Relaxed structures from a DFT study of these cases:
- (1,3-cyclohexadiene)(p-cymene)ruthenium adsorbed on Si(100)-(2×1), with one H on each dimer atom
- the reaction Si-H* + Ru(cymene)(chd) → Si-Ru(chd)(cymene·H)* (Ru(cymene)(chd) = (1,3-cyclohexadiene)(p-cymene)ruthenium) on Si(100)-(2×1), with one H on each dimer atom
- the reaction Ru(cymene)(chd) → Ru(cymene)* + chd (Ru(cymene)(chd) = (1,3-cyclohexadiene)(p-cymene)ruthenium) on Si(100)-(2×1), with one H on each dimer atom
- the reaction Si-H* + Ru(cymene)(chd) → Si-Ru(cymene)(chd·H)* (Ru(cymene)(chd) = (1,3-cyclohexadiene)(p-cymene)ruthenium) on Si(100)-(2×1), with one H on each dimer atom

They can include metastable forms and reference structures, such as a clean host or a free molecule. Learned potentials proposed many of the starting structures, and made any amorphous part.

A slab (C16H46RuSi56), relaxed in r2SCAN+rVV10 with the first 32 atoms held:
119
Lattice="10.8715 0 0 0 10.8715 0 0 0 32.5" pbc="T T F"
H 0.806 0.806 6.006
H 6.239 0.804 6
H 1.912 1.912 6.006
H 7.35 1.914 6
H 3.524 3.524 6.006
H 8.957 3.522 6
H 4.63 4.63 6.006
H 10.068 4.632 6
H 0.804 6.239 6
H 6.242 6.242 6.006
H 7.348 7.348 6.006
H 1.914 7.35 6
H 3.522 8.957 6
H 8.959 8.959 6.006
H 4.632 10.068 6
H 10.066 10.066 6.006
Si 0 0 6.928
Si 5.436 0 6.928
Si 2.718 2.718 6.928
Si 8.154 2.718 6.928
Si 0 5.436 6.928
Si 5.436 5.436 6.928
Si 2.718 8.154 6.928
Si 8.154 8.154 6.928
Si 4.077 1.359 8.287
Si 9.513 1.359 8.287
Si 1.359 4.077 8.287
Si 6.795 4.077 8.287
Si 4.077 6.795 8.287
Si 9.513 6.795 8.287
Si 1.359 9.513 8.287
Si 6.795 9.513 8.287
Si 8.127 0.025 9.642
Si 5.458 2.694 9.644
Si 10.85 2.741 9.644
Si 8.178 5.413 9.644
Si 2.696 5.456 9.645
Si 0.023 8.13 9.644
Si 5.413 8.178 9.643
Si 2.743 10.849 9.643
Si 1.363 1.362 10.917
Si 4.077 4.073 10.922
Si 6.795 6.796 10.916
Si 9.508 9.513 10.913
Si 6.793 1.359 11.086
Si 9.515 4.078 11.084
Si 1.36 6.791 11.083
Si 4.079 9.514 11.085
Si 10.869 0.002 12.22
Si 2.719 2.716 12.244
Si 5.44 5.435 12.23
Si 8.152 8.156 12.233
Si 5.434 0 12.491
Si 8.154 2.72 12.482
Si 0.004 5.433 12.488
Si 2.72 8.15 12.479
Si 9.592 1.286 13.714
Si 4.002 1.433 13.741
Si 1.437 3.999 13.738
Si 6.725 4.157 13.724
Si 4.155 6.714 13.72
Si 9.436 6.872 13.72
Si 6.869 9.435 13.731
Si 1.277 9.585 13.705
Si 2.194 0.495 14.932
Si 0.502 2.206 14.949
Si 4.941 3.23 14.946
Si 7.653 5.947 14.945
Si 5.941 7.637 14.943
Si 10.367 8.661 14.936
Si 8.672 10.367 14.927
Si 3.232 4.929 14.951
H 2.533 0.075 16.322
H 0.124 2.565 16.349
H 5.352 2.861 16.331
H 2.862 5.319 16.344
H 8.044 5.594 16.339
H 5.548 7.991 16.339
H 10.747 8.291 16.333
H 8.311 10.763 16.317
H 7.848 2.914 16.838
H 6.189 10.313 16.977
H 4.366 1.087 17.226
H 2.76 2.546 17.538
H 9.138 3.622 17.793
C 8.163 3.12 17.869
H 6.348 4.32 17.882
C 5.761 10.485 17.958
C 4.728 0.564 18.097
H 8.916 1.062 18.095
H 8.062 9.081 18.07
H 3.99 3.449 18.434
C 3.025 2.946 18.521
H 1.561 0.587 18.63
C 8.302 1.803 18.604
C 7.139 4.017 18.576
H 7.004 7.811 18.685
H 2.265 3.685 18.779
H 7.612 4.948 18.92
C 7.41 8.805 18.901
C 6.309 9.805 19.076
C 4.196 0.859 19.386
Ru 6.406 1.148 19.421
C 1.726 1.084 19.59
C 3.061 1.841 19.572
H 0.895 1.771 19.76
C 6.521 3.284 19.751
H 8.02 8.728 19.803
C 8.35 1.769 20.036
H 5.651 3.773 20.187
H 1.711 0.32 20.37
C 5.783 10.117 20.36
C 4.71 0.16 20.504
H 8.995 1.104 20.601
H 3.203 2.308 20.554
C 7.366 2.578 20.67
H 6.201 9.634 21.236
H 4.329 0.39 21.493
H 7.222 2.569 21.745

A slab (C16H46RuSi56), relaxed in r2SCAN+rVV10 with the first 32 atoms held:
119
Lattice="10.8715 0 0 0 10.8715 0 0 0 32.5" pbc="T T F"
H 0.806 0.806 6.006
H 6.239 0.804 6
H 1.912 1.912 6.006
H 7.35 1.914 6
H 3.524 3.524 6.006
H 8.957 3.522 6
H 4.63 4.63 6.006
H 10.068 4.632 6
H 0.804 6.239 6
H 6.242 6.242 6.006
H 7.348 7.348 6.006
H 1.914 7.35 6
H 3.522 8.957 6
H 8.959 8.959 6.006
H 4.632 10.068 6
H 10.066 10.066 6.006
Si 0 0 6.928
Si 5.436 0 6.928
Si 2.718 2.718 6.928
Si 8.154 2.718 6.928
Si 0 5.436 6.928
Si 5.436 5.436 6.928
Si 2.718 8.154 6.928
Si 8.154 8.154 6.928
Si 4.077 1.359 8.287
Si 9.513 1.359 8.287
Si 1.359 4.077 8.287
Si 6.795 4.077 8.287
Si 4.077 6.795 8.287
Si 9.513 6.795 8.287
Si 1.359 9.513 8.287
Si 6.795 9.513 8.287
Si 8.131 0.022 9.643
Si 5.459 2.695 9.643
Si 10.849 2.744 9.644
Si 8.178 5.414 9.645
Si 2.692 5.459 9.643
Si 0.023 8.13 9.644
Si 5.414 8.177 9.644
Si 2.741 10.849 9.644
Si 1.359 1.362 10.917
Si 4.073 4.076 10.914
Si 6.798 6.797 10.92
Si 9.512 9.511 10.919
Si 6.797 1.36 11.081
Si 9.517 4.083 11.087
Si 1.354 6.792 11.086
Si 4.076 9.51 11.082
Si 10.87 0.004 12.229
Si 2.718 2.719 12.236
Si 5.432 5.436 12.224
Si 8.158 8.153 12.243
Si 8.158 2.721 12.479
Si -0.001 5.439 12.502
Si 2.713 8.15 12.481
Si 5.437 10.87 12.477
Si 9.589 1.287 13.723
Si 4.006 1.43 13.719
Si 1.44 3.999 13.738
Si 6.719 4.155 13.709
Si 4.15 6.715 13.718
Si 6.869 9.441 13.724
Si 1.28 9.588 13.716
Si 9.434 6.876 13.753
Si 2.221 0.494 14.936
Si 0.52 2.194 14.941
Si 4.946 3.213 14.934
Si 3.248 4.913 14.941
Si 7.62 5.946 14.941
Si 5.927 7.656 14.936
Si 10.357 8.691 14.949
Si 8.648 10.382 14.948
H 2.592 0.114 16.332
H 0.159 2.54 16.345
H 5.328 2.841 16.33
H 2.904 5.268 16.346
H 7.95 5.555 16.338
H 5.531 8.04 16.323
H 8.276 10.763 16.344
H 10.741 8.366 16.353
H 0.509 6.184 16.542
H 9.686 4.45 16.983
H 8.448 7.797 17.183
H 8.215 2.868 17.435
H 2.041 7.904 17.414
C 0.425 5.772 17.54
C 10.326 4.769 17.794
H 3.272 6.868 18.14
H 6.589 6.527 18.195
C 2.291 7.325 18.305
C 8.407 7.658 18.264
H 10.184 1.559 18.397
C 7.922 3.167 18.446
H 7.464 4.157 18.391
C 1.254 6.278 18.576
H 9.916 9.267 18.607
H 6.367 8.186 18.71
H 7.171 2.452 18.786
C 7.033 7.318 18.808
C 9.289 8.488 19.031
C 10.126 4.248 19.089
H 2.383 8.012 19.148
Ru 9.974 6.476 19.183
C 9.803 1.793 19.395
C 9.118 3.165 19.394
H 9.098 1.008 19.679
C 1.094 5.727 19.874
H 10.644 1.767 20.09
C 0.091 4.764 20.128
C 7.139 6.872 20.271
H 8.747 3.361 20.407
H 6.806 5.836 20.381
C 9.373 8.116 20.403
H 1.696 6.102 20.694
C 8.572 6.979 20.749
H 6.48 7.475 20.912
H 10.801 4.423 21.145
H 10.074 8.59 21.081
H 8.758 6.55 21.731

A slab (C16H46RuSi56), relaxed in r2SCAN+rVV10 with the first 32 atoms held:
119
Lattice="10.8715 0 0 0 10.8715 0 0 0 32.5" pbc="T T F"
H 0.806 0.806 6.006
H 6.239 0.804 6
H 1.912 1.912 6.006
H 7.35 1.914 6
H 3.524 3.524 6.006
H 8.957 3.522 6
H 4.63 4.63 6.006
H 10.068 4.632 6
H 0.804 6.239 6
H 6.242 6.242 6.006
H 7.348 7.348 6.006
H 1.914 7.35 6
H 3.522 8.957 6
H 8.959 8.959 6.006
H 4.632 10.068 6
H 10.066 10.066 6.006
Si 0 0 6.928
Si 5.436 0 6.928
Si 2.718 2.718 6.928
Si 8.154 2.718 6.928
Si 0 5.436 6.928
Si 5.436 5.436 6.928
Si 2.718 8.154 6.928
Si 8.154 8.154 6.928
Si 4.077 1.359 8.287
Si 9.513 1.359 8.287
Si 1.359 4.077 8.287
Si 6.795 4.077 8.287
Si 4.077 6.795 8.287
Si 9.513 6.795 8.287
Si 1.359 9.513 8.287
Si 6.795 9.513 8.287
Si 8.13 0.024 9.644
Si 5.459 2.695 9.643
Si 10.847 2.742 9.644
Si 8.178 5.412 9.643
Si 2.695 5.459 9.644
Si 0.024 8.13 9.643
Si 5.414 8.176 9.645
Si 2.74 10.85 9.644
Si 1.357 1.361 10.918
Si 4.079 4.077 10.916
Si 6.797 6.792 10.918
Si 9.513 9.511 10.916
Si 6.794 1.36 11.084
Si 9.512 4.078 11.087
Si 1.358 6.796 11.085
Si 4.076 9.513 11.083
Si 10.87 -0.001 12.231
Si 2.718 2.721 12.231
Si 5.438 5.434 12.234
Si 8.157 8.149 12.232
Si 5.434 0.001 12.484
Si 8.151 2.719 12.487
Si -0.001 5.438 12.487
Si 2.718 8.155 12.484
Si 9.586 1.281 13.723
Si 3.997 1.436 13.723
Si 1.439 4.006 13.724
Si 6.717 4.153 13.732
Si 4.154 6.719 13.721
Si 9.439 6.873 13.733
Si 6.87 9.432 13.717
Si 1.282 9.591 13.723
Si 2.207 0.51 14.944
Si 0.507 2.214 14.929
Si 4.918 3.227 14.943
Si 3.224 4.938 14.948
Si 7.645 5.946 14.947
Si 5.942 7.647 14.942
Si 10.371 8.664 14.949
Si 8.659 10.355 14.934
H 2.579 0.136 16.342
H 0.114 2.6 16.312
H 5.275 2.836 16.34
H 2.859 5.329 16.339
H 8.019 5.567 16.341
H 5.564 8.028 16.337
H 10.758 8.305 16.345
H 8.258 10.714 16.327
H 10.674 5.169 16.475
H 8.923 1.876 17.175
H 7.184 3.635 17.436
C 10.847 5.291 17.542
H 1.359 3.665 17.786
H 9.284 6.799 17.898
H 0.068 0.942 17.956
C 8.765 2.334 18.145
C 7.786 3.345 18.289
C 0.883 4.491 18.312
C 10.08 6.199 18.328
H 9.139 10.235 18.628
H 6.327 5.543 18.777
H 2.576 5.696 18.881
C 10.648 0.894 19.012
Ru 9.714 4.205 18.976
H 10.73 9.592 19.06
C 9.61 1.975 19.221
C 10.013 10.392 19.263
C 1.753 5.152 19.365
C 7.553 3.961 19.547
H 1.791 0.347 19.553
H 1.445 2.076 19.74
C 6.484 4.997 19.709
C 10.353 6.126 19.732
C 1.034 1.073 19.855
H 2.222 4.379 19.981
H 5.532 4.533 19.986
C 0.911 6.094 20.234
H 1.331 7.109 20.235
H 9.694 10.304 20.305
H 9.655 6.656 20.379
C 9.411 2.608 20.482
H 6.743 5.715 20.487
C 8.39 3.583 20.626
H 0.83 0.905 20.915
H 10.041 2.364 21.325
H 0.913 5.761 21.275
H 8.281 4.095 21.576

A slab (C16H46RuSi56), relaxed in r2SCAN+rVV10 with the first 32 atoms held:
119
Lattice="10.8715 0 0 0 10.8715 0 0 0 32.5" pbc="T T F"
H 0.806 0.806 6.006
H 6.239 0.804 6
H 1.912 1.912 6.006
H 7.35 1.914 6
H 3.524 3.524 6.006
H 8.957 3.522 6
H 4.63 4.63 6.006
H 10.068 4.632 6
H 0.804 6.239 6
H 6.242 6.242 6.006
H 7.348 7.348 6.006
H 1.914 7.35 6
H 3.522 8.957 6
H 8.959 8.959 6.006
H 4.632 10.068 6
H 10.066 10.066 6.006
Si 0 0 6.928
Si 5.436 0 6.928
Si 2.718 2.718 6.928
Si 8.154 2.718 6.928
Si 0 5.436 6.928
Si 5.436 5.436 6.928
Si 2.718 8.154 6.928
Si 8.154 8.154 6.928
Si 4.077 1.359 8.287
Si 9.513 1.359 8.287
Si 1.359 4.077 8.287
Si 6.795 4.077 8.287
Si 4.077 6.795 8.287
Si 9.513 6.795 8.287
Si 1.359 9.513 8.287
Si 6.795 9.513 8.287
Si 8.132 0.023 9.643
Si 5.46 2.695 9.643
Si 10.849 2.74 9.644
Si 8.177 5.412 9.644
Si 2.695 5.462 9.642
Si 0.024 8.132 9.644
Si 5.411 8.177 9.643
Si 2.74 10.848 9.644
Si 1.357 1.357 10.919
Si 4.078 4.081 10.913
Si 6.793 6.794 10.916
Si 9.514 9.514 10.919
Si 6.796 1.357 11.082
Si 9.515 4.077 11.083
Si 1.362 6.799 11.085
Si 4.073 9.509 11.085
Si 2.718 2.723 12.223
Si 5.436 5.435 12.234
Si 8.152 8.154 12.228
Si 0 10.87 12.242
Si 8.156 2.715 12.481
Si 0.004 5.44 12.479
Si 2.717 8.155 12.497
Si 5.435 10.867 12.479
Si 9.587 1.284 13.731
Si 4 1.437 13.708
Si 1.438 4.005 13.717
Si 6.723 4.148 13.72
Si 4.156 6.714 13.735
Si 9.439 6.874 13.716
Si 6.869 9.434 13.721
Si 1.28 9.591 13.745
Si 2.209 0.531 14.934
Si 0.503 2.227 14.942
Si 4.937 3.212 14.935
Si 3.236 4.911 14.941
Si 7.659 5.934 14.935
Si 5.959 7.634 14.94
Si 10.347 8.662 14.948
Si 8.648 10.368 14.947
H 2.597 0.191 16.33
H 0.137 2.616 16.336
H 5.309 2.828 16.33
H 2.872 5.262 16.344
H 8.04 5.561 16.331
H 5.604 7.991 16.344
H 10.699 8.277 16.346
H 8.258 10.741 16.34
H 2.172 7.667 16.628
H 0.145 10.786 17.048
H 3.834 9.457 17.098
H 0.374 6.185 17.503
C 2.455 7.881 17.653
C 3.41 8.893 17.919
C 0.241 10.734 18.13
H 1.922 1.187 18.322
H 6.334 9.266 18.294
H 1.407 5.064 18.392
C 0.896 6.031 18.449
H 9.652 9.12 18.445
H 4.644 0.183 18.656
C 1.876 7.134 18.711
C 1.198 0.607 18.894
C 10.349 9.815 18.905
Ru 1.55 9.349 19.058
H 0.155 5.967 19.246
C 3.786 9.229 19.246
C 6.221 9.741 19.271
H 6.976 10.526 19.355
C 4.813 10.32 19.452
H 0.11 2.106 19.984
C 2.227 7.5 20.033
H 6.427 8.989 20.037
C 0.756 1.244 20.198
C 3.184 8.521 20.31
C 10.7 9.795 20.293
H 1.626 1.642 20.726
C 4.686 0.165 20.79
H 5.351 1.03 20.815
H 1.733 7.005 20.861
H 10.286 8.975 20.877
H 3.663 0.507 20.956
C 0.02 0.214 21.063
H 3.414 8.77 21.337
H 9.919 0.603 21.396
H 4.971 10.385 21.619
H 0.59 -0.001 21.971

A slab (C16H46RuSi56), relaxed in r2SCAN+rVV10 with the first 32 atoms held:
119
Lattice="10.8715 0 0 0 10.8715 0 0 0 32.5" pbc="T T F"
H 0.806 0.806 6.006
H 6.239 0.804 6
H 1.912 1.912 6.006
H 7.35 1.914 6
H 3.524 3.524 6.006
H 8.957 3.522 6
H 4.63 4.63 6.006
H 10.068 4.632 6
H 0.804 6.239 6
H 6.242 6.242 6.006
H 7.348 7.348 6.006
H 1.914 7.35 6
H 3.522 8.957 6
H 8.959 8.959 6.006
H 4.632 10.068 6
H 10.066 10.066 6.006
Si 0 0 6.928
Si 5.436 0 6.928
Si 2.718 2.718 6.928
Si 8.154 2.718 6.928
Si 0 5.436 6.928
Si 5.436 5.436 6.928
Si 2.718 8.154 6.928
Si 8.154 8.154 6.928
Si 4.077 1.359 8.287
Si 9.513 1.359 8.287
Si 1.359 4.077 8.287
Si 6.795 4.077 8.287
Si 4.077 6.795 8.287
Si 9.513 6.795 8.287
Si 1.359 9.513 8.287
Si 6.795 9.513 8.287
Si 8.132 0.024 9.644
Si 5.461 2.694 9.642
Si 10.849 2.739 9.645
Si 8.178 5.411 9.643
Si 2.695 5.461 9.643
Si 0.024 8.132 9.643
Si 5.411 8.177 9.644
Si 2.74 10.849 9.644
Si 1.358 1.357 10.922
Si 4.081 4.079 10.913
Si 6.793 6.791 10.913
Si 9.515 9.514 10.919
Si 6.796 1.36 11.085
Si 9.511 4.074 11.085
Si 1.36 6.798 11.084
Si 4.074 9.513 11.086
Si 2.724 2.721 12.225
Si 5.438 5.434 12.235
Si 8.151 8.151 12.224
Si -0.001 10.87 12.244
Si 5.434 0.002 12.483
Si 8.152 2.717 12.491
Si 0 5.437 12.479
Si 2.717 8.156 12.491
Si 9.587 1.283 13.736
Si 4.003 1.443 13.721
Si 1.442 4.005 13.711
Si 6.715 4.152 13.734
Si 4.154 6.716 13.725
Si 9.431 6.869 13.714
Si 6.868 9.431 13.715
Si 1.283 9.589 13.741
Si 2.217 0.519 14.945
Si 0.511 2.226 14.935
Si 3.222 4.931 14.945
Si 7.649 5.944 14.946
Si 5.944 7.646 14.943
Si 10.355 8.649 14.944
Si 8.651 10.355 14.943
Si 4.925 3.226 14.958
H 2.63 0.155 16.333
H 0.138 2.65 16.313
H 2.834 5.325 16.33
H 8.036 5.573 16.339
H 5.567 8.03 16.337
H 10.714 8.234 16.332
H 8.239 10.717 16.331
H 5.301 2.843 16.352
H 2.275 2.446 17.432
H 10.086 0.951 17.453
H 8.602 2.597 17.467
H 0.917 10.033 17.52
H 1.156 4.466 18.285
C 10.363 0.527 18.409
C 8.8 3.082 18.429
H 9.794 3.532 18.385
C 0.469 10.377 18.443
C 2.237 2.625 18.506
H 8.06 3.876 18.545
H 7.202 0.825 18.651
H 2.849 4.681 18.675
H 3.869 1.151 18.895
C 1.968 4.065 18.9
H 2.649 8.863 18.853
C 3.133 1.838 19.302
C 9.794 1.056 19.593
C 7.326 1.4 19.574
H 6.519 2.134 19.627
C 8.695 2.092 19.584
Ru 1.146 1.201 19.727
H 1.513 7.784 19.665
C 1.976 8.775 19.707
C 0.936 9.852 19.678
H 7.221 0.711 20.415
C 1.617 4.147 20.39
H 8.787 2.654 20.52
H 0.582 4.475 20.523
H 2.571 8.828 20.62
C 2.891 1.943 20.7
C 10.247 0.496 20.825
H 2.244 4.893 20.899
C 0.333 10.331 20.872
C 1.784 2.789 21.041
H 3.428 1.333 21.419
H 9.869 0.909 21.754
H 0.672 9.955 21.831
H 1.45 2.737 22.076

A slab (C16H46RuSi56), relaxed in r2SCAN+rVV10 with the first 32 atoms held:
119
Lattice="10.8715 0 0 0 10.8715 0 0 0 32.5" pbc="T T F"
H 0.806 0.806 6.006
H 6.239 0.804 6
H 1.912 1.912 6.006
H 7.35 1.914 6
H 3.524 3.524 6.006
H 8.957 3.522 6
H 4.63 4.63 6.006
H 10.068 4.632 6
H 0.804 6.239 6
H 6.242 6.242 6.006
H 7.348 7.348 6.006
H 1.914 7.35 6
H 3.522 8.957 6
H 8.959 8.959 6.006
H 4.632 10.068 6
H 10.066 10.066 6.006
Si 0 0 6.928
Si 5.436 0 6.928
Si 2.718 2.718 6.928
Si 8.154 2.718 6.928
Si 0 5.436 6.928
Si 5.436 5.436 6.928
Si 2.718 8.154 6.928
Si 8.154 8.154 6.928
Si 4.077 1.359 8.287
Si 9.513 1.359 8.287
Si 1.359 4.077 8.287
Si 6.795 4.077 8.287
Si 4.077 6.795 8.287
Si 9.513 6.795 8.287
Si 1.359 9.513 8.287
Si 6.795 9.513 8.287
Si 8.132 0.023 9.644
Si 5.458 2.696 9.644
Si 10.849 2.74 9.645
Si 8.179 5.411 9.643
Si 2.693 5.461 9.643
Si 0.025 8.13 9.643
Si 5.412 8.178 9.643
Si 2.741 10.849 9.644
Si 1.359 1.357 10.921
Si 4.074 4.079 10.917
Si 6.797 6.795 10.914
Si 9.516 9.513 10.916
Si 6.796 1.361 11.083
Si 9.514 4.076 11.086
Si 1.358 6.794 11.086
Si 4.076 9.514 11.084
Si 2.714 2.722 12.235
Si 5.437 5.437 12.227
Si 8.157 8.153 12.228
Si 0.001 10.867 12.239
Si 5.437 0.004 12.482
Si 8.155 2.716 12.487
Si -0.001 5.434 12.489
Si 2.716 8.156 12.485
Si 9.592 1.28 13.73
Si 4.001 1.44 13.72
Si 1.433 4 13.735
Si 6.716 4.154 13.72
Si 4.155 6.722 13.718
Si 9.432 6.868 13.725
Si 6.878 9.441 13.715
Si 1.282 9.584 13.736
Si 2.215 0.511 14.941
Si 4.927 3.23 14.942
Si 3.228 4.935 14.937
Si 7.637 5.945 14.939
Si 5.945 7.657 14.931
Si 8.662 10.361 14.949
Si 0.504 2.209 14.956
Si 10.36 8.651 14.951
H 2.623 0.138 16.326
H 0.115 2.575 16.35
H 5.304 2.855 16.339
H 2.871 5.33 16.329
H 7.993 5.563 16.335
H 5.579 8.058 16.321
H 10.724 8.247 16.342
H 8.278 10.737 16.343
H 0.598 5.677 16.898
H 2.905 7.976 17.103
H 4.609 6.281 17.729
H 1.265 9.507 17.653
H 1.971 3.756 17.818
C 0.494 5.428 17.954
H 9.331 4.753 18.116
H 9.51 6.493 18.143
C 3.061 7.735 18.15
C 1.322 4.364 18.44
C 9.959 5.565 18.507
C 4.027 6.768 18.502
C 1.339 9.528 18.746
H 2.96 0.119 18.757
H 1.339 0.832 18.779
H 10.367 8.423 19.004
H 10.162 10.186 18.957
C 2.27 8.404 19.135
C 1.948 0.004 19.151
Ru 2.021 6.17 19.322
C 10.802 9.374 19.31
H 5.295 4.578 19.427
C 1.316 4.234 19.858
C 4.184 6.362 19.851
C 9.986 5.532 20.039
H 2 0.087 20.24
C 5.186 5.313 20.225
H 1.967 3.531 20.368
H 9.269 4.796 20.428
H 6.168 5.761 20.401
H 9.685 6.501 20.449
H 10.805 9.409 20.403
C 0.511 5.211 20.531
C 2.46 8.022 20.48
C 3.388 7.008 20.835
H 4.888 4.792 21.135
H 1.85 8.47 21.255
H 0.639 5.272 21.61
H 3.466 6.694 21.869

A slab (C10H38RuSi56), relaxed in r2SCAN+rVV10 with the first 32 atoms held:
105
Lattice="10.8715 0 0 0 10.8715 0 0 0 32.5" pbc="T T F"
H 0.806 0.806 6.006
H 6.239 0.804 6
H 1.912 1.912 6.006
H 7.35 1.914 6
H 3.524 3.524 6.006
H 8.957 3.522 6
H 4.63 4.63 6.006
H 10.068 4.632 6
H 0.804 6.239 6
H 6.242 6.242 6.006
H 7.348 7.348 6.006
H 1.914 7.35 6
H 3.522 8.957 6
H 8.959 8.959 6.006
H 4.632 10.068 6
H 10.066 10.066 6.006
Si 0 0 6.928
Si 5.436 0 6.928
Si 2.718 2.718 6.928
Si 8.154 2.718 6.928
Si 0 5.436 6.928
Si 5.436 5.436 6.928
Si 2.718 8.154 6.928
Si 8.154 8.154 6.928
Si 4.077 1.359 8.287
Si 9.513 1.359 8.287
Si 1.359 4.077 8.287
Si 6.795 4.077 8.287
Si 4.077 6.795 8.287
Si 9.513 6.795 8.287
Si 1.359 9.513 8.287
Si 6.795 9.513 8.287
Si 5.461 2.69 9.644
Si 10.848 2.746 9.638
Si 8.177 5.416 9.639
Si 2.69 5.461 9.644
Si 5.414 8.177 9.64
Si 2.744 10.849 9.637
Si 8.139 0.013 9.652
Si 0.016 8.135 9.653
Si 1.363 1.363 10.901
Si 4.073 4.073 10.91
Si 6.801 6.801 10.913
Si 9.512 9.509 10.954
Si 6.799 1.351 11.085
Si 9.515 4.085 11.077
Si 1.354 6.795 11.089
Si 4.077 9.511 11.075
Si 0.024 0.012 12.238
Si 2.715 2.716 12.226
Si 5.435 5.434 12.211
Si 8.147 8.142 12.274
Si 8.163 2.721 12.471
Si 10.863 5.437 12.497
Si 2.718 8.16 12.478
Si 5.43 10.865 12.484
Si 9.605 1.306 13.717
Si 3.996 1.431 13.717
Si 1.431 3.991 13.723
Si 6.713 4.145 13.697
Si 4.147 6.708 13.703
Si 1.297 9.588 13.734
Si 9.448 6.868 13.776
Si 6.836 9.429 13.759
Si 8.724 10.315 14.819
Si 4.933 3.219 14.924
Si 3.23 4.918 14.925
Si 7.63 5.917 14.936
Si 5.924 7.613 14.944
Si 10.369 8.695 14.939
Si 2.223 0.505 14.956
Si 0.519 2.207 14.962
H 2.629 0.138 16.349
H 5.318 2.849 16.322
H 2.873 5.298 16.329
H 7.936 5.484 16.336
H 5.512 7.942 16.344
H 0.144 2.603 16.355
H 8.67 10.843 16.413
H 10.808 10.546 16.548
Ru 9.639 9.579 17.054
H 6.279 10.527 17.14
H 0.826 6.595 17.303
H 9.25 6.648 17.593
H 1.842 7.922 17.869
C 0.991 7.291 18.126
C 9.338 7.618 18.067
H 7.208 7.955 18.067
H 5.472 9.381 18.213
C 5.928 10.371 18.162
C 8.172 8.361 18.343
H 5.145 0.231 18.369
C 10.639 8.113 18.387
C 8.273 9.672 18.879
H 1.257 6.706 19.012
C 10.722 9.406 18.957
H 7.399 0.692 19.152
H 0.827 9.83 19.159
C 9.559 10.175 19.211
C 7.059 10.522 19.173
H 9.652 0.304 19.612
C 6.568 10.209 20.592
H 6.227 9.172 20.655
H 5.731 10.857 20.857
H 7.359 10.35 21.33

A slab (C16H46RuSi56), relaxed in r2SCAN+rVV10 with the first 32 atoms held:
119
Lattice="10.8715 0 0 0 10.8715 0 0 0 32.5" pbc="T T F"
H 0.806 0.806 6.005
H 6.239 0.804 6
H 1.912 1.912 6.005
H 7.35 1.914 6
H 3.524 3.524 6.005
H 8.957 3.522 6
H 4.63 4.63 6.005
H 10.068 4.632 6
H 0.804 6.239 6
H 6.242 6.242 6.005
H 7.348 7.348 6.005
H 1.914 7.35 6
H 3.522 8.957 6
H 8.959 8.959 6.005
H 4.632 10.068 6
H 10.066 10.066 6.005
Si 0 0 6.928
Si 5.436 0 6.928
Si 2.718 2.718 6.928
Si 8.154 2.718 6.928
Si 0 5.436 6.928
Si 5.436 5.436 6.928
Si 2.718 8.154 6.928
Si 8.154 8.154 6.928
Si 4.077 1.359 8.287
Si 9.513 1.359 8.287
Si 1.359 4.077 8.287
Si 6.795 4.077 8.287
Si 4.077 6.795 8.287
Si 9.513 6.795 8.287
Si 1.359 9.513 8.287
Si 6.795 9.513 8.287
Si 8.13 0.024 9.647
Si 5.464 2.691 9.647
Si 10.845 2.739 9.642
Si 8.174 5.408 9.643
Si 2.697 5.457 9.641
Si 0.022 8.133 9.64
Si 5.414 8.181 9.64
Si 2.74 10.853 9.646
Si 1.349 1.357 10.921
Si 4.079 4.074 10.916
Si 6.795 6.798 10.912
Si 9.513 9.513 10.918
Si 6.799 1.359 11.098
Si 9.494 4.055 11.084
Si 1.359 6.794 11.074
Si 4.097 9.532 11.082
Si 10.856 0.005 12.245
Si 2.717 2.714 12.228
Si 5.437 5.44 12.227
Si 8.152 8.155 12.229
Si 2.732 8.169 12.449
Si 8.158 2.692 12.526
Si 10.856 5.421 12.451
Si 5.463 10.87 12.517
Si 4.006 1.453 13.74
Si 1.408 3.999 13.693
Si 6.705 4.16 13.738
Si 4.152 6.747 13.694
Si 9.437 6.851 13.692
Si 1.304 9.589 13.689
Si 9.565 1.214 13.794
Si 6.935 9.445 13.76
Si 2.213 0.506 14.932
Si 0.506 2.206 14.928
Si 4.847 3.316 14.931
Si 3.157 4.995 14.891
Si 7.646 5.952 14.939
Si 5.943 7.655 14.928
Si 10.428 8.602 14.89
H 6.883 1.305 15.187
Si 8.703 10.279 15.152
H 0.081 8.094 16.196
H 2.584 0.122 16.333
C 6.91 1.293 16.271
H 0.176 2.601 16.334
H 2.781 5.365 16.29
H 8.03 5.581 16.339
H 5.552 8.004 16.33
H 5.124 3.059 16.371
H 8.611 2.653 16.462
H 5.5 10.57 16.531
H 7.764 9.412 16.716
C 7.839 2.105 16.993
C 6.098 0.434 17.066
Ru 8.165 10.854 17.359
H 0.339 10.72 17.486
H 9.818 8.659 17.692
H 4.617 1.562 18.08
C 5.498 0.962 18.345
C 9.631 9.511 18.328
C 10.481 10.641 18.287
C 7.816 1.981 18.389
H 7.924 7.642 18.505
H 0.407 2.553 18.748
H 5.937 8.99 18.837
H 5.129 0.135 18.954
H 1.697 1.388 18.965
H 8.629 2.429 18.953
C 6.509 1.815 19.134
H 6.088 2.808 19.332
C 10.606 0.628 19.4
C 0.747 1.728 19.382
C 8.678 9.406 19.374
C 7.827 8.156 19.468
C 6.345 8.441 19.686
H 5.79 7.507 19.789
H 6.709 1.367 20.11
H 0.922 2.123 20.383
H 9.438 7.022 20.401
C 8.746 10.341 20.413
C 9.745 0.445 20.471
H 7.839 6.282 20.561
C 8.379 7.231 20.558
H 6.177 9.029 20.593
H 8.049 10.254 21.241
H 9.81 1.099 21.334
H 8.268 7.686 21.545
